Relaxed surfaces of ZrNi2Si2 (I4/mmm)

Miller indices refer to the conventional cell with roughly a = 3.8 Å, c = 9.7 Å. A slab's termination, or an adsorbate's site, needn't be the most stable one. Unless it was free, the lattice is the bulk crystal's, which may come from another functional.

A (001) slab with N added as an adsorbate (1 N, 16 Ni, 16 Si and 8 Zr atoms), relaxed in RPBE with the first 20 atoms held:
41
Lattice="7.5948 0 0 0 7.5948 0 0 0 23.6159" pbc="T T F"
Si 1.899 1.899 6.291
Si 5.696 1.899 6.291
Si 1.899 5.696 6.291
Si 5.696 5.696 6.291
Ni 1.899 0 7.515
Ni 5.696 0 7.515
Ni 0 1.899 7.515
Ni 3.797 1.899 7.515
Ni 1.899 3.797 7.515
Ni 5.696 3.797 7.515
Ni 0 5.696 7.515
Ni 3.797 5.696 7.515
Si 0 0 8.8
Si 3.797 0 8.8
Si 0 3.797 8.8
Si 3.797 3.797 8.8
Zr 1.899 1.899 9.972
Zr 5.696 1.899 9.972
Zr 1.899 5.696 9.972
Zr 5.696 5.696 9.972
Si 3.863 3.863 11.138
Si 7.53 3.863 11.139
Si 3.863 7.53 11.139
Si 7.53 7.53 11.139
Ni 3.986 1.899 12.259
Ni 7.406 1.899 12.26
Ni 1.899 3.986 12.259
Ni 1.899 7.406 12.26
Ni 5.696 3.864 12.583
Ni 3.864 5.696 12.583
Ni 7.528 5.696 12.582
Ni 5.696 7.528 12.582
Si 1.898 1.898 13.13
Si 5.696 1.899 13.967
Si 1.899 5.696 13.967
Si 5.696 5.696 14.116
Zr 0.234 0.234 14.488
Zr 3.563 0.234 14.488
Zr 0.234 3.563 14.488
Zr 3.563 3.563 14.488
N 1.899 1.899 15.012

A (001) slab (16 Ni, 16 Si and 8 Zr atoms), relaxed in RPBE with the first 20 atoms held:
40
Lattice="7.5948 0 0 0 7.5948 0 0 0 23.6159" pbc="T T F"
Si 1.899 1.899 6.291
Si 5.696 1.899 6.291
Si 1.899 5.696 6.291
Si 5.696 5.696 6.291
Ni 1.899 0 7.515
Ni 5.696 0 7.515
Ni 0 1.899 7.515
Ni 3.797 1.899 7.515
Ni 1.899 3.797 7.515
Ni 5.696 3.797 7.515
Ni 0 5.696 7.515
Ni 3.797 5.696 7.515
Si 0 0 8.8
Si 3.797 0 8.8
Si 0 3.797 8.8
Si 3.797 3.797 8.8
Zr 1.899 1.899 9.972
Zr 5.696 1.899 9.972
Zr 1.899 5.696 9.972
Zr 5.696 5.696 9.972
Si 3.798 3.798 11.112
Si 7.594 3.798 11.112
Si 3.798 7.594 11.112
Si 7.594 7.594 11.112
Ni 3.799 1.899 12.392
Ni 7.593 1.899 12.392
Ni 1.899 3.799 12.392
Ni 5.696 3.799 12.397
Ni 3.799 5.696 12.397
Ni 7.593 5.696 12.397
Ni 1.899 7.593 12.392
Ni 5.696 7.593 12.397
Si 1.899 1.899 13.879
Si 5.696 1.899 13.887
Si 1.899 5.696 13.887
Si 5.696 5.696 13.895
Zr 0.001 0.001 14.403
Zr 3.796 0.001 14.403
Zr 0.001 3.796 14.403
Zr 3.796 3.796 14.403
